Relaxed surfaces of Ca2BiCrO6 (Cmc21)

Miller indices refer to the conventional cell with roughly a = 8.8 Å, b = 11.7 Å, c = 5.5 Å. A slab's termination, or an adsorbate's site, needn't be the most stable one. Unless it was free, the lattice is the bulk crystal's, which may come from another functional.

A (010) slab with CH3 added as an adsorbate (4 Bi, 1 C, 8 Ca, 4 Cr, 3 H and 24 O atoms, net moment 5 μB), relaxed in r2SCAN+U with the first 12 atoms held:
44
Lattice="5.537 0 0 0 8.8807 0 0 0 26.8011" pbc="T T F"
O 3.663 1.428 6.567
O 3.656 7.445 6.576
Cr 3.014 0.002 7.097
O 1.278 8.876 7.13
Ca 5.461 1.572 8.072
Bi 2.761 4.442 8.064
Ca 5.456 7.303 8.07
O 3.692 0.003 8.758
O 1.374 3.09 9.087
O 4.132 3.118 9.141
O 1.374 5.787 9.093
O 4.131 5.763 9.145
O 0.891 0.023 9.873
Bi 5.496 4.439 10.22
Ca 2.754 1.696 10.389
Ca 2.753 7.183 10.389
Cr 0.261 8.875 11.476
O 4.109 8.874 11.457
O 3.76 3.059 12.123
O 3.768 5.785 12.096
O 0.995 7.494 12.144
O 0.995 1.343 12.216
O 1.343 4.428 12.835
Cr 3.031 4.431 12.817
Ca 5.535 2.746 13.941
Ca 5.514 6.135 13.875
Bi 2.731 0.06 14.066
O 3.659 4.445 14.422
O 1.342 7.586 15.063
O 1.375 1.337 15.204
O 4.156 1.362 15.233
O 4.124 7.539 15.172
O 0.91 4.419 15.564
Ca 2.693 2.934 16.186
Ca 2.638 6.069 16.205
Bi 5.529 8.824 16.222
O 3.954 4.512 17.245
Cr 0.155 4.651 17.206
O 0.813 6.153 17.644
O 1.072 3.175 17.912
C 1.174 3.104 19.324
H 1.404 2.076 19.622
H 1.969 3.762 19.69
H 0.234 3.393 19.807

A (010) slab with CH3 added as an adsorbate (4 Bi, 1 C, 8 Ca, 4 Cr, 3 H and 24 O atoms, net moment 5 μB), relaxed in r2SCAN+U with the first 12 atoms held:
44
Lattice="5.537 0 0 0 8.8807 0 0 0 26.8011" pbc="T T F"
O 3.663 1.428 6.567
O 3.656 7.445 6.576
Cr 3.014 0.002 7.097
O 1.278 8.876 7.13
Ca 5.461 1.572 8.072
Bi 2.761 4.442 8.064
Ca 5.456 7.303 8.07
O 3.692 0.003 8.758
O 1.374 3.09 9.087
O 4.132 3.118 9.141
O 1.374 5.787 9.093
O 4.131 5.763 9.145
O 0.852 0.004 9.827
Bi 5.487 4.438 10.248
Ca 2.767 1.746 10.432
Ca 2.764 7.138 10.434
Cr 0.255 0.005 11.434
O 4.103 0.001 11.45
O 1.004 1.355 12.145
O 1 7.533 12.145
O 3.743 3.01 12.158
O 3.737 5.873 12.16
O 1.236 4.438 12.82
Cr 2.984 4.44 12.837
Ca 5.475 2.75 13.772
Ca 5.477 6.129 13.768
Bi 2.727 8.879 13.985
O 3.691 4.439 14.518
O 1.366 1.33 15.082
O 1.363 7.547 15.077
O 4.157 1.336 15.156
O 4.157 7.541 15.158
O 0.907 4.443 15.603
Ca 2.717 2.874 16.015
Ca 2.722 6.01 16.016
Bi 0.009 8.877 16.15
Cr 0.431 4.449 17.288
O 4.089 4.444 17.454
O 1.137 3.045 17.812
O 1.13 5.864 17.799
C 3.812 4.416 18.871
H 3.062 5.171 19.11
H 3.43 3.436 19.159
H 4.718 4.623 19.45

A (010) slab with CH3 added as an adsorbate (4 Bi, 1 C, 8 Ca, 4 Cr, 3 H and 24 O atoms, net moment 5 μB), relaxed in r2SCAN+U with the first 12 atoms held:
44
Lattice="5.537 0 0 0 8.8807 0 0 0 26.8011" pbc="T T F"
O 3.663 1.428 6.567
O 3.656 7.445 6.576
Cr 3.014 0.002 7.097
O 1.278 8.876 7.13
Ca 5.461 1.572 8.072
Bi 2.761 4.442 8.064
Ca 5.456 7.303 8.07
O 3.692 0.003 8.758
O 1.374 3.09 9.087
O 4.132 3.118 9.141
O 1.374 5.787 9.093
O 4.131 5.763 9.145
O 0.872 0.02 9.853
Bi 5.488 4.439 10.239
Ca 2.762 1.725 10.414
Ca 2.761 7.159 10.41
Cr 0.259 -0.001 11.457
O 4.107 8.876 11.455
O 3.758 3.032 12.139
O 3.763 5.824 12.109
O 0.998 7.512 12.142
O 1 1.345 12.192
O 1.286 4.437 12.825
Cr 3.007 4.437 12.819
Ca 5.488 6.135 13.802
Ca 5.509 2.753 13.852
Bi 2.726 0.036 14.033
O 3.676 4.454 14.457
O 1.348 7.563 15.074
O 1.379 1.338 15.167
O 4.164 1.351 15.191
O 4.136 7.539 15.163
O 0.923 4.408 15.601
Ca 2.734 2.923 16.104
Ca 2.689 6.026 16.116
Bi 0 8.848 16.185
Cr 0.215 4.617 17.221
O 4.042 4.483 17.273
O 0.926 6.042 17.716
O 1.141 3.158 17.909
C 1.316 3.134 19.317
H 1.555 2.115 19.634
H 2.131 3.802 19.613
H 0.404 3.444 19.838

A (010) slab with CH3 added as an adsorbate (4 Bi, 1 C, 8 Ca, 4 Cr, 3 H and 24 O atoms, net moment 5 μB), relaxed in r2SCAN+U with the first 12 atoms held:
44
Lattice="5.537 0 0 0 8.8807 0 0 0 26.8011" pbc="T T F"
O 3.663 1.428 6.567
O 3.656 7.445 6.576
Cr 3.014 0.002 7.097
O 1.278 8.876 7.13
Ca 5.461 1.572 8.072
Bi 2.761 4.442 8.064
Ca 5.456 7.303 8.07
O 3.692 0.003 8.758
O 1.374 3.09 9.087
O 4.132 3.118 9.141
O 1.374 5.787 9.093
O 4.131 5.763 9.145
O 0.891 0.027 9.873
Bi 5.496 4.439 10.22
Ca 2.755 1.696 10.389
Ca 2.754 7.181 10.39
Cr 0.263 8.874 11.475
O 4.111 8.873 11.456
O 3.761 3.055 12.129
O 3.769 5.781 12.096
O 0.995 7.49 12.137
O 0.995 1.34 12.221
O 1.345 4.426 12.837
Cr 3.033 4.428 12.82
Ca 0.001 2.745 13.947
Ca 5.516 6.137 13.866
Bi 2.738 0.073 14.068
O 3.66 4.446 14.427
O 1.349 7.589 15.051
O 1.383 1.341 15.213
O 4.162 1.363 15.243
O 4.13 7.54 15.168
O 0.913 4.421 15.566
Ca 2.698 2.94 16.19
Ca 2.643 6.07 16.192
Bi 0.001 8.815 16.223
Cr 0.159 4.668 17.208
O 3.96 4.523 17.254
O 0.808 6.184 17.625
O 1.105 3.223 17.934
C 1.235 3.207 19.345
H 1.468 2.191 19.679
H 2.036 3.88 19.667
H 0.305 3.515 19.834

A (010) slab (4 Bi, 8 Ca, 4 Cr and 24 O atoms, net moment 4 μB), relaxed in r2SCAN+U with the first 12 atoms held:
40
Lattice="5.537 0 0 0 8.8807 0 0 0 26.8011" pbc="T T F"
O 3.663 1.428 6.567
O 3.656 7.445 6.576
Cr 3.014 0.002 7.097
O 1.278 8.876 7.13
Ca 5.461 1.572 8.072
Bi 2.761 4.442 8.064
Ca 5.456 7.303 8.07
O 3.692 0.003 8.758
O 1.374 3.09 9.087
O 4.132 3.118 9.141
O 1.374 5.787 9.093
O 4.131 5.763 9.145
O 0.89 0.004 9.875
Bi 5.496 4.439 10.22
Ca 2.756 1.702 10.391
Ca 2.752 7.188 10.386
Cr 0.262 0.005 11.478
O 4.109 0.002 11.462
O 3.76 3.084 12.108
O 3.765 5.812 12.105
O 0.996 1.369 12.183
O 0.995 7.522 12.186
O 1.338 4.446 12.83
Cr 3.028 4.452 12.812
Ca 5.517 2.749 13.896
Ca 5.521 6.145 13.905
Bi 2.724 0.004 14.069
O 3.655 4.452 14.416
O 1.358 1.33 15.142
O 4.139 1.354 15.194
O 4.14 7.538 15.205
O 1.36 7.566 15.152
O 0.918 4.453 15.531
Bi 5.526 0.011 16.226
Ca 2.684 2.872 16.213
Ca 2.689 6.021 16.222
Cr 0.241 4.447 17.193
O 4.042 4.442 17.163
O 0.888 3.012 17.712
O 0.888 5.875 17.723
